Relaxed crystal structures

ZrTaNb2Co2 (Fmm2), relaxed in r2SCAN:
{"group": "Fmm2", "cell": {"a": 5.105, "b": 8.624, "c": 8.7}, "sites": [["Zr", "4a", 0, 0, 0], ["Ta", "4a", 0, 0, 0.3268], ["Nb", "8c", 0, 0.1608, 0.6597], ["Co", "8b", 0.25, 0.25, 0.4064]]}

ZrTiTaB6 (P6mm), relaxed in r2SCAN:
{"group": "P6mm", "cell": {"a": 3.093, "c": 10.079}, "sites": [["Zr", "1a", 0, 0, 0], ["Ta", "1a", 0, 0, 0.3423], ["Ti", "1a", 0, 0, 0.6616], ["B", "2b", "1/3", "2/3", 0.1775], ["B", "2b", "1/3", "2/3", 0.5069], ["B", "2b", "1/3", "2/3", 0.8203]]}

ScZrTaB6 (P6mm), relaxed in r2SCAN:
{"group": "P6mm", "cell": {"a": 3.117, "c": 10.409}, "sites": [["Zr", "1a", 0, 0, 0], ["Ta", "1a", 0, 0, 0.329], ["Sc", "1a", 0, 0, 0.657], ["B", "2b", "1/3", "2/3", 0.171], ["B", "2b", "1/3", "2/3", 0.4899], ["B", "2b", "1/3", "2/3", 0.8268]]}

ZrTaB8 (Amm2), relaxed in r2SCAN:
{"group": "Amm2", "cell": {"a": 10.331, "b": 5.324, "c": 3.104}, "sites": [["Zr", "2a", 0, 0, 0.419], ["Ta", "2b", 0.5, 0, 0.5822], ["B", "8f", 0.1754, 0.1697, 0.8813], ["B", "8f", 0.3374, 0.1701, 0.114]]}

HfZrB8 (Amm2), relaxed in r2SCAN:
{"group": "Amm2", "cell": {"a": 10.407, "b": 5.369, "c": 3.139}, "sites": [["Zr", "2a", 0, 0, 0.419], ["Hf", "2b", 0.5, 0, 0.5775], ["B", "8f", 0.1734, 0.1693, 0.8747], ["B", "8f", 0.331, 0.1692, 0.1224]]}

ZrTiTaB6 (P-6m2), relaxed in r2SCAN:
{"group": "P-6m2", "cell": {"a": 5.363, "c": 3.362}, "sites": [["Zr", "1a", 0, 0, 0], ["Ta", "1c", "1/3", "2/3", 0], ["Ti", "1e", "2/3", "1/3", 0], ["B", "6m", 0.3383, 0.002, 0.5]]}

ZrTi2TaB6 (Amm2), relaxed in r2SCAN:
{"group": "Amm2", "cell": {"a": 3.092, "b": 3.349, "c": 19.342}, "sites": [["Zr", "2a", 0, 0, 0.43], ["Ta", "2a", 0, 0, 0.7027], ["Ti", "2b", 0.5, 0, 0.5693], ["Ti", "2b", 0.5, 0, 0.2942], ["B", "2a", 0, 0, 0.0247], ["B", "2a", 0, 0, 0.1146], ["B", "2a", 0, 0, 0.8322], ["B", "2b", 0.5, 0, 0.9788], ["B", "2b", 0.5, 0, 0.8807], ["B", "2b", 0.5, 0, 0.1635]]}

ZrTaAlB6 (P-6m2), relaxed in r2SCAN:
{"group": "P-6m2", "cell": {"a": 5.326, "c": 3.387}, "sites": [["Zr", "1a", 0, 0, 0], ["Ta", "1c", "1/3", "2/3", 0], ["Al", "1e", "2/3", "1/3", 0], ["B", "6m", 0.3388, 0.0029, 0.5]]}

ScZrTaB6 (P-6m2), relaxed in r2SCAN:
{"group": "P-6m2", "cell": {"a": 5.402, "c": 3.446}, "sites": [["Zr", "1a", 0, 0, 0], ["Ta", "1c", "1/3", "2/3", 0], ["Sc", "1e", "2/3", "1/3", 0], ["B", "6m", 0.3353, -0.0018, 0.5]]}

ScZrTaB6 (Amm2), relaxed in r2SCAN:
{"group": "Amm2", "cell": {"a": 3.455, "b": 3.118, "c": 16.207}, "sites": [["Zr", "2a", 0, 0, 0], ["Ta", "2a", 0, 0, 0.3338], ["Sc", "2a", 0, 0, 0.6691], ["B", "2b", 0.5, 0, 0.1127], ["B", "2b", 0.5, 0, 0.224], ["B", "2b", 0.5, 0, 0.4437], ["B", "2b", 0.5, 0, 0.5575], ["B", "2b", 0.5, 0, 0.7788], ["B", "2b", 0.5, 0, 0.8879]]}

ScZrTaB6 (R3m), relaxed in r2SCAN:
{"group": "R3m", "cell": {"a": 5.4, "c": 10.344}, "sites": [["Zr", "3a", 0, 0, 0], ["Ta", "3a", 0, 0, 0.3319], ["Sc", "3a", 0, 0, 0.6663], ["B", "18c", 0.3329, -0.0016, 0.1661]]}
